Relaxed structures from a DFT study of these cases:
- trimethylgallium adsorbed on amorphous SiO2 with 4.1 OH per nm²
- the reaction O-H* + GaMe3 → O-GaMe2* + CH4 (GaMe3 = trimethylgallium) on amorphous SiO2 with 4.1 OH per nm²

They can include metastable forms and reference structures, such as a clean host or a free molecule. Learned potentials proposed many of the starting structures, and made any amorphous part.

A slab (C3GaH21O60Si29), relaxed in r2SCAN+rVV10 with the first 34 atoms held:
114
Lattice="12.0481 0 0 -0.1842 12.0409 0 0 0 30" pbc="T T F"
H 6.495 8.504 6
H 1.397 2.37 6.221
H 5.891 4.253 6.189
H 11.44 11.547 6.236
O 0.269 11.59 6.618
O 0.771 2.226 6.933
O 8.161 3.645 7.092
H 10.634 4.226 7.212
Si 6.606 3.958 7.436
Si 6.571 8.685 7.449
Si 0.771 0.764 7.654
O 7.192 10.182 7.744
H 2.94 4.14 7.884
Si 9.444 3.98 8.027
O 5.941 2.668 8.148
O 7.549 7.546 8.092
O 5.076 8.57 8.086
O 2.237 0.405 8.21
O 6.488 5.182 8.481
O 9.145 0.083 8.704
O 11.695 0.874 8.784
O 9.067 5.368 8.81
O 3.884 10.753 8.875
O 9.703 2.679 8.951
Si 7.654 6.183 8.968
Si 7.948 10.878 9
Si 3.326 0.06 9.346
Si 10.2 1.178 9.301
Si 4.285 9.267 9.312
O 8.806 9.659 9.647
O 2.968 8.441 9.835
O 6.863 11.426 10.101
O 5.329 9.28 10.562
O 2.308 11.819 10.685
Si 3.014 4.296 9.332
O 3.009 5.892 9.463
O 4.472 1.164 9.661
Si 5.365 2.515 9.668
O 4.385 3.748 9.988
O 1.809 3.596 10.162
O 7.318 6.418 10.535
Si 2.85 7.021 10.576
O 6.535 2.626 10.802
O 10.348 1.088 10.902
Si 9.202 9.468 11.212
O 1.41 6.787 11.288
O 10.694 9.979 11.486
O 11.733 3.267 11.556
O 4.135 7.031 11.579
Si 1.3 3.309 11.676
O 8.999 7.956 11.714
Si 7.11 11.486 11.705
O 9.053 3.174 11.78
Si 10.46 2.349 11.924
Si 4.96 8.404 11.912
O 7.957 0.862 12.046
Si 7.616 2.437 11.998
Si 7.651 7.083 11.963
Si 2.015 0.281 12.143
O 8.189 10.363 12.1
O 1.954 1.915 12.221
O 0.339 11.778 12.367
O 6.408 8.002 12.49
O 1.687 4.572 12.654
O 5.871 11.313 12.729
Si 1.178 6.122 12.755
Si 11.435 10.563 12.797
O 3.969 9.26 12.852
O 7.926 6.045 13.167
O 0.244 9.309 13.35
O 2.772 11.626 13.268
O 10.735 1.807 13.411
O 11.714 6.149 13.361
O 7.133 2.774 13.51
O 1.968 7.17 13.729
O 10.36 11.206 13.848
Si 3.376 10.282 13.96
Si 1.181 8.461 14.37
Si 5.962 11.271 14.381
Si 10.324 0.664 14.481
H 8.033 10.411 14.517
Si 8.233 6.467 14.719
O 9.696 7.19 14.733
O 8.772 0.975 14.824
Si 7.397 1.844 14.835
Si 11.195 6.63 14.844
O 6.241 0.733 14.938
O 2.29 9.504 14.886
O 7.144 10.263 14.863
O 4.581 10.68 14.941
H 7.034 8.343 15.159
O 7.107 7.399 15.367
O 0.152 7.777 15.428
O 8.352 5.105 15.615
O 11.257 0.7 15.79
O 11.095 5.365 15.866
H 7.559 3.76 15.953
H 9.237 4.974 15.998
O 7.314 2.813 16.13
H 11.859 5.001 16.316
H 11.062 1.337 16.487
H 10.152 2.993 16.769
H 8.134 11.88 17.365
C 9.943 2.885 17.84
H 6.649 0.16 17.86
C 7.697 0.369 18.089
Ga 8.052 2.303 18.146
H 10.647 2.16 18.265
H 10.162 3.849 18.304
H 7.01 4.572 18.742
H 5.845 3.275 19.041
C 6.897 3.553 19.121
H 7.72 11.974 19.07
H 7.155 3.572 20.182

A slab (C3GaH21O60Si29), relaxed in r2SCAN+rVV10 with the first 34 atoms held:
114
Lattice="12.0481 0 0 -0.1842 12.0409 0 0 0 30" pbc="T T F"
H 6.495 8.504 6
H 1.397 2.37 6.221
H 5.891 4.253 6.189
H 11.44 11.547 6.236
O 0.269 11.59 6.618
O 0.771 2.226 6.933
O 8.161 3.645 7.092
H 10.634 4.226 7.212
Si 6.606 3.958 7.436
Si 6.571 8.685 7.449
Si 0.771 0.764 7.654
O 7.192 10.182 7.744
H 2.94 4.14 7.884
Si 9.444 3.98 8.027
O 5.941 2.668 8.148
O 7.549 7.546 8.092
O 5.076 8.57 8.086
O 2.237 0.405 8.21
O 6.488 5.182 8.481
O 9.145 0.083 8.704
O 11.695 0.874 8.784
O 9.067 5.368 8.81
O 3.884 10.753 8.875
O 9.703 2.679 8.951
Si 7.654 6.183 8.968
Si 7.948 10.878 9
Si 3.326 0.06 9.346
Si 10.2 1.178 9.301
Si 4.285 9.267 9.312
O 8.806 9.659 9.647
O 2.968 8.441 9.835
O 6.863 11.426 10.101
O 5.329 9.28 10.562
O 2.308 11.819 10.685
Si 3.013 4.296 9.332
O 3.008 5.892 9.463
O 4.472 1.165 9.661
Si 5.365 2.516 9.668
O 4.385 3.748 9.988
O 1.808 3.594 10.161
O 7.319 6.418 10.536
Si 2.85 7.021 10.576
O 6.535 2.626 10.802
O 10.348 1.088 10.902
Si 9.203 9.469 11.212
O 1.408 6.788 11.288
O 10.694 9.98 11.486
O 11.733 3.267 11.556
O 4.135 7.03 11.578
Si 1.3 3.309 11.676
O 8.999 7.957 11.714
Si 7.11 11.486 11.704
O 9.053 3.174 11.779
Si 10.46 2.349 11.924
Si 4.96 8.404 11.912
O 7.956 0.862 12.047
Si 7.615 2.438 11.998
Si 7.652 7.083 11.964
Si 2.015 0.281 12.144
O 8.189 10.364 12.1
O 1.954 1.914 12.221
O 0.341 11.777 12.369
O 6.408 8.001 12.489
O 1.688 4.572 12.653
O 5.871 11.312 12.728
Si 1.179 6.123 12.756
Si 11.434 10.564 12.799
O 3.969 9.26 12.851
O 7.929 6.046 13.168
O 2.775 11.627 13.268
O 10.734 1.807 13.411
O 11.715 6.147 13.364
O 0.24 9.307 13.352
O 7.132 2.775 13.51
O 1.968 7.171 13.728
O 10.357 11.207 13.848
Si 3.376 10.281 13.96
Si 1.18 8.46 14.371
Si 5.963 11.27 14.38
Si 10.322 0.665 14.482
H 8.031 10.404 14.499
Si 8.234 6.467 14.721
O 9.697 7.189 14.737
O 8.771 0.979 14.825
Si 7.394 1.846 14.835
Si 11.195 6.628 14.847
O 6.24 0.733 14.936
O 2.289 9.505 14.885
O 7.148 10.264 14.861
O 4.582 10.678 14.941
H 7.037 8.345 15.163
O 7.108 7.4 15.366
O 0.153 7.774 15.429
O 8.35 5.105 15.616
O 11.256 0.703 15.79
O 11.093 5.363 15.869
H 7.552 3.762 15.954
H 9.234 4.971 16
O 7.305 2.815 16.13
H 11.861 4.966 16.282
H 11.055 1.336 16.488
H 10.131 2.983 16.768
H 8.094 11.877 17.375
C 9.929 2.875 17.84
H 6.61 0.18 17.86
C 7.659 0.375 18.095
Ga 8.035 2.304 18.151
H 10.632 2.146 18.26
H 10.158 3.838 18.304
H 7.006 4.582 18.741
H 5.836 3.29 19.05
C 6.89 3.565 19.124
H 7.67 11.978 19.078
H 7.154 3.585 20.184

A slab (C3GaH21O60Si29), relaxed in r2SCAN+rVV10 with the first 34 atoms held:
114
Lattice="12.0481 0 0 -0.1842 12.0409 0 0 0 30" pbc="T T F"
H 6.495 8.504 6
H 1.397 2.37 6.221
H 5.891 4.253 6.189
H 11.44 11.547 6.236
O 0.269 11.59 6.618
O 0.771 2.226 6.933
O 8.161 3.645 7.092
H 10.634 4.226 7.212
Si 6.606 3.958 7.436
Si 6.571 8.685 7.449
Si 0.771 0.764 7.654
O 7.192 10.182 7.744
H 2.94 4.14 7.884
Si 9.444 3.98 8.027
O 5.941 2.668 8.148
O 7.549 7.546 8.092
O 5.076 8.57 8.086
O 2.237 0.405 8.21
O 6.488 5.182 8.481
O 9.145 0.083 8.704
O 11.695 0.874 8.784
O 9.067 5.368 8.81
O 3.884 10.753 8.875
O 9.703 2.679 8.951
Si 7.654 6.183 8.968
Si 7.948 10.878 9
Si 3.326 0.06 9.346
Si 10.2 1.178 9.301
Si 4.285 9.267 9.312
O 8.806 9.659 9.647
O 2.968 8.441 9.835
O 6.863 11.426 10.101
O 5.329 9.28 10.562
O 2.308 11.819 10.685
Si 3.011 4.299 9.328
O 3.017 5.895 9.462
O 4.469 1.163 9.659
Si 5.358 2.516 9.661
O 4.377 3.746 9.986
O 1.8 3.606 10.153
O 7.31 6.463 10.517
Si 2.857 7.023 10.574
O 6.528 2.626 10.782
O 10.35 1.098 10.9
Si 9.183 9.478 11.222
O 1.412 6.798 11.281
O 11.725 3.294 11.539
O 10.661 10.02 11.507
O 4.135 7.035 11.585
O 9.037 3.181 11.723
Si 1.291 3.32 11.666
O 9.003 7.968 11.747
Si 7.102 11.506 11.705
Si 10.447 2.378 11.904
Si 4.982 8.395 11.921
O 7.948 0.878 12.043
Si 7.604 2.456 11.981
Si 7.673 7.062 11.965
Si 1.995 0.291 12.132
O 8.154 10.359 12.112
O 1.947 1.925 12.209
O 0.313 11.812 12.36
O 6.413 7.943 12.527
O 1.691 4.581 12.646
Si 1.174 6.129 12.741
O 5.863 11.335 12.736
Si 11.4 10.614 12.814
O 4.007 9.256 12.879
O 8.002 5.9 13.019
O 11.71 6.153 13.341
O 2.743 11.614 13.251
O 10.739 1.828 13.381
O 0.219 9.36 13.359
O 7.091 2.831 13.468
O 1.936 7.185 13.733
O 10.335 11.254 13.882
Si 3.365 10.286 13.954
O 9.374 4.165 14.433
Si 1.141 8.482 14.36
Si 5.905 11.398 14.381
Si 10.276 0.742 14.47
Si 8.609 5.594 14.482
H 7.96 10.45 14.491
O 8.714 1.017 14.786
Si 7.374 1.959 14.838
O 6.175 0.863 14.896
Si 11.283 6.509 14.891
O 9.689 6.757 14.898
O 2.28 9.498 14.879
O 4.544 10.756 14.939
O 7.121 10.458 14.972
H 10.058 4.029 15.102
O 0.087 7.807 15.406
O 7.425 5.507 15.59
O 11.217 0.994 15.759
O 11.545 5.24 15.879
H 7.274 3.812 16.095
H 7.206 6.3 16.107
O 7.307 2.842 16.165
H 0.38 5.045 16.2
H 6.363 8.002 16.345
H 11.019 0.472 16.544
H 9.812 10.548 16.566
H 8.121 7.811 16.697
C 7.168 8.201 17.06
Ga 7.341 10.163 17.223
C 9.175 10.882 17.39
H 9.134 11.973 17.429
H 6.073 0.233 17.573
H 4.873 10.823 17.623
C 5.844 11.233 17.898
H 6.923 7.725 18.011
H 9.632 10.526 18.317
H 5.91 11.233 18.99

A slab (C3GaH21O60Si29), relaxed in r2SCAN+rVV10 with the first 34 atoms held:
114
Lattice="12.0481 0 0 -0.1842 12.0409 0 0 0 30" pbc="T T F"
H 6.495 8.504 6
H 1.397 2.37 6.221
H 5.891 4.253 6.189
H 11.44 11.547 6.236
O 0.269 11.59 6.618
O 0.771 2.226 6.933
O 8.161 3.645 7.092
H 10.634 4.226 7.212
Si 6.606 3.958 7.436
Si 6.571 8.685 7.449
Si 0.771 0.764 7.654
O 7.192 10.182 7.744
H 2.94 4.14 7.884
Si 9.444 3.98 8.027
O 5.941 2.668 8.148
O 7.549 7.546 8.092
O 5.076 8.57 8.086
O 2.237 0.405 8.21
O 6.488 5.182 8.481
O 9.145 0.083 8.704
O 11.695 0.874 8.784
O 9.067 5.368 8.81
O 3.884 10.753 8.875
O 9.703 2.679 8.951
Si 7.654 6.183 8.968
Si 7.948 10.878 9
Si 3.326 0.06 9.346
Si 10.2 1.178 9.301
Si 4.285 9.267 9.312
O 8.806 9.659 9.647
O 2.968 8.441 9.835
O 6.863 11.426 10.101
O 5.329 9.28 10.562
O 2.308 11.819 10.685
Si 3.004 4.288 9.334
O 2.964 5.883 9.485
O 4.468 1.168 9.66
Si 5.365 2.518 9.671
O 4.382 3.753 9.986
O 1.803 3.566 10.153
O 7.321 6.418 10.535
Si 2.848 7.027 10.586
O 6.526 2.622 10.814
O 10.348 1.08 10.901
Si 9.206 9.469 11.211
O 1.419 6.83 11.336
O 10.698 9.978 11.488
O 11.721 3.259 11.555
O 4.146 7.028 11.568
Si 1.287 3.294 11.667
O 9.009 7.955 11.706
Si 7.111 11.482 11.705
O 9.045 3.168 11.779
Si 10.448 2.34 11.923
Si 4.968 8.4 11.91
O 7.959 0.855 12.042
Si 7.608 2.43 12.013
Si 7.663 7.081 11.961
Si 2.02 0.274 12.147
O 8.193 10.361 12.101
O 1.942 1.907 12.229
O 0.355 11.75 12.386
O 6.416 8 12.487
O 1.671 4.567 12.635
O 5.871 11.3 12.727
Si 1.177 6.114 12.774
Si 11.443 10.539 12.807
O 3.965 9.239 12.856
O 7.952 6.051 13.164
O 0.239 9.263 13.344
O 2.793 11.627 13.262
O 10.726 1.789 13.406
H 4.189 4.507 13.443
O 11.718 6.159 13.379
O 7.145 2.751 13.528
H 5.347 5.821 13.716
O 1.987 7.123 13.797
O 10.378 11.185 13.868
Si 3.379 10.276 13.955
C 4.723 5.077 14.204
Si 1.176 8.448 14.392
Si 5.965 11.263 14.38
Si 10.313 0.649 14.479
H 8.023 10.381 14.489
H 5.386 4.378 14.723
Si 8.232 6.465 14.725
O 8.769 0.942 14.836
O 9.69 7.207 14.75
O 6.245 0.715 14.947
Si 7.397 1.843 14.877
Si 11.179 6.626 14.864
O 2.274 9.515 14.873
O 7.144 10.246 14.86
O 4.583 10.664 14.939
H 7.031 8.343 15.149
H 1.488 4.233 15.38
O 7.097 7.398 15.359
Ga 3.532 5.845 15.545
O 0.148 7.769 15.451
O 8.347 5.113 15.625
O 11.26 0.715 15.786
H 9.25 4.957 15.949
O 11.074 5.349 15.869
H 7.547 3.699 16.056
H 11.895 4.912 16.136
H 4.47 8.193 16.097
O 7.311 2.758 16.182
C 2.082 4.653 16.198
H 11.066 1.357 16.469
C 3.934 7.414 16.637
H 2.549 3.8 16.699
H 1.462 5.163 16.942
H 3.048 7.848 17.103
H 4.597 7.074 17.439

A slab (C3GaH21O60Si29), relaxed in r2SCAN+rVV10 with the first 34 atoms held:
114
Lattice="12.0481 0 0 -0.1842 12.0409 0 0 0 30" pbc="T T F"
H 6.495 8.504 6
H 1.397 2.37 6.221
H 5.891 4.253 6.189
H 11.44 11.547 6.236
O 0.269 11.59 6.618
O 0.771 2.226 6.933
O 8.161 3.645 7.092
H 10.634 4.226 7.212
Si 6.606 3.958 7.436
Si 6.571 8.685 7.449
Si 0.771 0.764 7.654
O 7.192 10.182 7.744
H 2.94 4.14 7.884
Si 9.444 3.98 8.027
O 5.941 2.668 8.148
O 7.549 7.546 8.092
O 5.076 8.57 8.086
O 2.237 0.405 8.21
O 6.488 5.182 8.481
O 9.145 0.083 8.704
O 11.695 0.874 8.784
O 9.067 5.368 8.81
O 3.884 10.753 8.875
O 9.703 2.679 8.951
Si 7.654 6.183 8.968
Si 7.948 10.878 9
Si 3.326 0.06 9.346
Si 10.2 1.178 9.301
Si 4.285 9.267 9.312
O 8.806 9.659 9.647
O 2.968 8.441 9.835
O 6.863 11.426 10.101
O 5.329 9.28 10.562
O 2.308 11.819 10.685
Si 3.013 4.297 9.33
O 3.011 5.892 9.461
O 4.472 1.165 9.661
Si 5.361 2.517 9.665
O 4.385 3.751 9.987
O 1.81 3.586 10.153
O 7.339 6.406 10.547
Si 2.845 7.021 10.574
O 6.533 2.634 10.796
O 10.351 1.088 10.901
Si 9.195 9.475 11.217
O 1.402 6.789 11.276
O 10.687 9.987 11.488
O 11.741 3.263 11.55
O 4.128 7.033 11.581
O 9.061 3.19 11.739
Si 1.308 3.308 11.672
O 9.001 7.964 11.729
Si 7.108 11.496 11.705
Si 10.461 2.358 11.909
Si 4.956 8.404 11.911
O 7.966 0.872 12.027
Si 7.631 2.447 11.971
Si 7.656 7.086 11.974
Si 2.008 0.282 12.14
O 8.177 10.367 12.101
O 1.962 1.915 12.22
O 0.326 11.793 12.35
O 6.405 8.001 12.478
O 1.694 4.574 12.638
Si 1.164 6.117 12.741
O 5.863 11.359 12.733
Si 11.445 10.563 12.791
O 3.982 9.264 12.862
O 7.925 6.088 13.221
O 11.688 6.152 13.313
O 0.266 9.317 13.333
O 2.747 11.612 13.27
O 10.696 1.825 13.406
O 7.184 2.789 13.495
O 1.952 7.158 13.721
O 10.389 11.201 13.864
Si 3.359 10.273 13.966
Si 1.162 8.442 14.37
Si 5.926 11.346 14.384
Si 10.338 0.662 14.468
O 8.76 0.883 14.797
Si 7.444 1.847 14.807
Si 8.155 6.583 14.763
H 8.037 10.721 14.759
O 6.217 0.813 14.94
Si 11.241 6.512 14.854
O 9.712 7.002 14.895
O 2.287 9.477 14.891
O 7.142 10.392 14.901
O 4.561 10.72 14.938
H 7.194 8.674 15.077
O 7.18 7.725 15.3
O 0.111 7.762 15.402
O 11.49 5.153 15.69
O 11.262 0.736 15.78
O 7.825 5.328 15.775
H 7.624 3.815 15.85
O 7.516 2.845 16.074
H 11.179 1.484 16.38
H 11.258 5.08 16.618
H 7.392 5.616 16.589
H 10.253 3.162 16.836
H 8.037 0.081 17.688
C 10.062 2.957 17.895
Ga 8.114 2.611 18.142
H 6.432 0.662 18.16
H 10.681 2.116 18.22
H 6.115 4.247 18.258
C 7.502 0.759 18.358
H 10.39 3.834 18.461
H 7.611 5.097 18.72
C 7.062 4.153 18.797
H 7.681 0.407 19.377
H 6.806 4.035 19.853

A slab (C3GaH21O60Si29), relaxed in r2SCAN+rVV10 with the first 34 atoms held:
114
Lattice="12.0481 0 0 -0.1842 12.0409 0 0 0 30" pbc="T T F"
H 6.495 8.504 6
H 1.397 2.37 6.221
H 5.891 4.253 6.189
H 11.44 11.547 6.236
O 0.269 11.59 6.618
O 0.771 2.226 6.933
O 8.161 3.645 7.092
H 10.634 4.226 7.212
Si 6.606 3.958 7.436
Si 6.571 8.685 7.449
Si 0.771 0.764 7.654
O 7.192 10.182 7.744
H 2.94 4.14 7.884
Si 9.444 3.98 8.027
O 5.941 2.668 8.148
O 7.549 7.546 8.092
O 5.076 8.57 8.086
O 2.237 0.405 8.21
O 6.488 5.182 8.481
O 9.145 0.083 8.704
O 11.695 0.874 8.784
O 9.067 5.368 8.81
O 3.884 10.753 8.875
O 9.703 2.679 8.951
Si 7.654 6.183 8.968
Si 7.948 10.878 9
Si 3.326 0.06 9.346
Si 10.2 1.178 9.301
Si 4.285 9.267 9.312
O 8.806 9.659 9.647
O 2.968 8.441 9.835
O 6.863 11.426 10.101
O 5.329 9.28 10.562
O 2.308 11.819 10.685
Si 3.002 4.287 9.334
O 2.957 5.881 9.487
O 4.468 1.169 9.661
Si 5.364 2.519 9.671
O 4.381 3.754 9.984
O 1.802 3.56 10.153
O 7.321 6.418 10.535
Si 2.847 7.027 10.587
O 6.525 2.626 10.815
O 10.352 1.082 10.901
Si 9.207 9.469 11.21
O 1.42 6.833 11.342
O 10.7 9.977 11.488
O 11.723 3.261 11.562
O 4.148 7.027 11.565
Si 1.29 3.293 11.668
O 9.009 7.955 11.705
Si 7.113 11.482 11.705
O 9.046 3.17 11.776
Si 10.448 2.342 11.923
Si 4.969 8.4 11.91
O 7.961 0.858 12.034
Si 7.609 2.431 12.011
Si 7.664 7.081 11.961
Si 2.021 0.272 12.147
O 8.196 10.362 12.1
O 1.942 1.905 12.23
O 0.358 11.746 12.389
O 6.417 8 12.486
O 1.681 4.565 12.632
O 5.876 11.303 12.732
Si 1.182 6.111 12.777
Si 11.447 10.533 12.807
O 3.965 9.237 12.856
O 7.952 6.051 13.164
O 0.243 9.255 13.34
O 2.797 11.627 13.261
O 10.72 1.788 13.407
O 11.725 6.15 13.386
O 7.151 2.748 13.528
H 4.242 4.381 13.541
H 5.27 5.822 13.646
O 1.993 7.119 13.802
O 10.387 11.178 13.873
Si 3.381 10.275 13.955
C 4.741 5.069 14.225
Si 1.179 8.445 14.393
Si 5.965 11.267 14.385
Si 10.314 0.643 14.476
H 8.04 10.434 14.582
Si 8.232 6.47 14.723
O 9.694 7.207 14.746
O 8.763 0.918 14.823
H 5.492 4.492 14.774
Si 7.403 1.838 14.875
Si 11.181 6.625 14.868
O 2.274 9.515 14.872
O 7.141 10.253 14.877
O 4.585 10.662 14.939
O 6.24 0.721 14.951
H 7.04 8.355 15.142
H 1.468 4.257 15.348
O 7.101 7.41 15.353
Ga 3.528 5.835 15.549
O 0.15 7.769 15.452
O 8.344 5.121 15.629
O 11.254 0.717 15.787
O 11.069 5.352 15.878
H 9.246 4.969 15.958
H 7.562 3.698 16.052
H 11.888 4.912 16.145
H 4.472 8.177 16.109
O 7.344 2.753 16.182
C 2.073 4.636 16.178
H 11.075 1.384 16.452
H 2.535 3.757 16.638
C 3.919 7.406 16.642
H 1.464 5.122 16.945
H 3.027 7.849 17.088
H 4.561 7.065 17.461

A slab (H12O60Si29), relaxed in r2SCAN+rVV10 with the first 34 atoms held:
101
Lattice="12.0481 0 0 -0.1842 12.0409 0 0 0 30" pbc="T T F"
H 6.495 8.504 6
H 1.397 2.37 6.221
H 5.891 4.253 6.189
H 11.44 11.547 6.236
O 0.269 11.59 6.618
O 0.771 2.226 6.933
O 8.161 3.645 7.092
H 10.634 4.226 7.212
Si 6.606 3.958 7.436
Si 6.571 8.685 7.449
Si 0.771 0.764 7.654
O 7.192 10.182 7.744
H 2.94 4.14 7.884
Si 9.444 3.98 8.027
O 5.941 2.668 8.148
O 7.549 7.546 8.092
O 5.076 8.57 8.086
O 2.237 0.405 8.21
O 6.488 5.182 8.481
O 9.145 0.083 8.704
O 11.695 0.874 8.784
O 9.067 5.368 8.81
O 3.884 10.753 8.875
O 9.703 2.679 8.951
Si 7.654 6.183 8.968
Si 7.948 10.878 9
Si 3.326 0.06 9.346
Si 10.2 1.178 9.301
Si 4.285 9.267 9.312
O 8.806 9.659 9.647
O 2.968 8.441 9.835
O 6.863 11.426 10.101
O 5.329 9.28 10.562
O 2.308 11.819 10.685
Si 3.015 4.297 9.329
O 3.023 5.893 9.459
O 4.47 1.163 9.657
Si 5.362 2.513 9.664
O 4.381 3.743 9.989
O 1.801 3.608 10.155
O 7.309 6.461 10.518
Si 2.858 7.021 10.57
O 6.533 2.615 10.787
O 10.351 1.101 10.902
Si 9.18 9.48 11.222
O 1.412 6.794 11.273
O 11.724 3.292 11.546
O 10.656 10.025 11.508
O 4.134 7.033 11.584
Si 1.291 3.319 11.668
O 9.003 7.967 11.744
Si 7.089 11.5 11.708
O 9.032 3.176 11.754
Si 10.447 2.374 11.913
Si 4.976 8.398 11.92
O 7.959 0.864 12.05
Si 7.6 2.438 11.996
Si 7.669 7.068 11.961
Si 2 0.289 12.136
O 8.143 10.35 12.107
O 1.948 1.924 12.21
O 0.317 11.811 12.362
O 6.406 7.939 12.528
O 1.69 4.581 12.648
Si 1.173 6.129 12.734
O 5.84 11.344 12.721
Si 11.398 10.618 12.815
O 3.994 9.253 12.874
O 7.99 5.913 13.028
O 11.707 6.155 13.331
O 2.746 11.615 13.257
O 10.744 1.831 13.394
O 0.209 9.358 13.36
O 7.066 2.797 13.479
O 1.935 7.187 13.725
O 10.333 11.261 13.881
Si 3.373 10.288 13.959
H 7.934 10.307 14.335
Si 1.142 8.484 14.355
Si 5.945 11.326 14.38
Si 10.27 0.741 14.478
Si 8.583 5.632 14.502
O 9.289 4.177 14.557
O 8.728 1.048 14.827
O 6.204 0.79 14.926
Si 7.349 1.931 14.856
Si 11.282 6.514 14.881
O 9.691 6.77 14.891
O 2.276 9.501 14.877
O 7.137 10.354 14.873
O 4.556 10.729 14.944
H 10.051 4.09 15.147
O 0.095 7.801 15.404
O 7.377 5.611 15.598
H 6.708 6.299 15.585
O 11.223 0.971 15.768
O 11.534 5.232 15.858
H 7.215 3.802 16.082
H 0.371 5.009 16.15
O 7.209 2.838 16.168
H 11.009 0.519 16.586

A slab (C2GaH17O60Si29), relaxed in r2SCAN+rVV10 with the first 34 atoms held:
109
Lattice="12.0481 0 0 -0.1842 12.0409 0 0 0 30" pbc="T T F"
H 6.495 8.504 6
H 1.397 2.37 6.221
H 5.891 4.253 6.189
H 11.44 11.547 6.235
O 0.269 11.591 6.618
O 0.771 2.226 6.933
O 8.161 3.645 7.092
H 10.633 4.226 7.212
Si 6.606 3.958 7.436
Si 6.571 8.685 7.449
Si 0.771 0.764 7.654
O 7.192 10.182 7.744
H 2.94 4.14 7.884
Si 9.444 3.98 8.027
O 5.941 2.668 8.148
O 7.549 7.546 8.092
O 5.076 8.57 8.086
O 2.237 0.405 8.21
O 6.488 5.182 8.481
O 9.145 0.083 8.704
O 11.695 0.874 8.784
O 9.067 5.368 8.81
O 3.884 10.753 8.875
O 9.703 2.679 8.951
Si 7.654 6.183 8.968
Si 7.948 10.878 9.001
Si 3.326 0.06 9.346
Si 10.2 1.178 9.301
Si 4.285 9.267 9.312
O 8.806 9.659 9.647
O 2.968 8.441 9.835
O 6.863 11.426 10.101
O 5.329 9.28 10.562
O 2.308 11.819 10.685
Si 3.014 4.296 9.332
O 3.005 5.891 9.472
O 4.471 1.165 9.662
Si 5.365 2.517 9.667
O 4.386 3.751 9.986
O 1.811 3.583 10.155
O 7.312 6.412 10.536
Si 2.844 7.023 10.581
O 6.535 2.632 10.799
O 10.365 1.098 10.9
Si 9.197 9.472 11.215
O 1.408 6.789 11.299
O 10.689 9.975 11.501
O 11.74 3.282 11.558
O 4.13 7.039 11.586
Si 1.308 3.309 11.674
O 8.996 7.956 11.705
Si 7.118 11.502 11.706
O 9.058 3.193 11.76
Si 10.463 2.365 11.912
Si 4.96 8.408 11.913
O 7.992 0.872 11.999
Si 7.627 2.441 11.985
Si 7.649 7.088 11.955
Si 2.009 0.278 12.141
O 8.179 10.362 12.103
O 1.95 1.91 12.222
O 0.336 11.771 12.362
O 6.408 8.003 12.489
O 1.714 4.567 12.644
Si 1.188 6.111 12.766
Si 11.448 10.547 12.807
O 5.887 11.378 12.754
O 3.994 9.274 12.868
O 7.917 6.062 13.175
O 2.76 11.62 13.271
O 10.72 1.818 13.401
O 11.729 6.123 13.374
O 0.266 9.297 13.35
O 7.154 2.757 13.499
O 1.985 7.158 13.734
O 10.396 11.189 13.881
Si 3.373 10.286 13.969
Si 1.185 8.437 14.38
Si 5.949 11.345 14.406
Si 10.327 0.661 14.457
Si 8.244 6.519 14.706
O 9.705 7.227 14.69
H 8.029 10.562 14.679
O 8.756 0.88 14.763
Si 7.45 1.872 14.855
Si 11.184 6.591 14.856
O 2.301 9.485 14.895
O 7.123 10.315 14.903
O 4.57 10.726 14.948
O 6.25 0.791 15.001
H 7.087 8.546 15.146
O 7.138 7.582 15.325
O 0.15 7.747 15.425
H 4.868 5.515 15.5
O 11.251 0.759 15.777
O 8.102 5.37 15.81
H 7.757 3.794 15.935
O 11.121 5.322 15.858
O 7.547 2.843 16.115
H 11.298 1.596 16.244
H 10.232 5.106 16.171
C 5.039 5.466 16.576
H 5.017 4.417 16.878
Ga 6.772 6.217 16.991
H 4.232 5.991 17.085
H 8.701 7.321 18.197
C 7.702 7.002 18.497
H 7.162 7.864 18.89
H 7.802 6.273 19.302
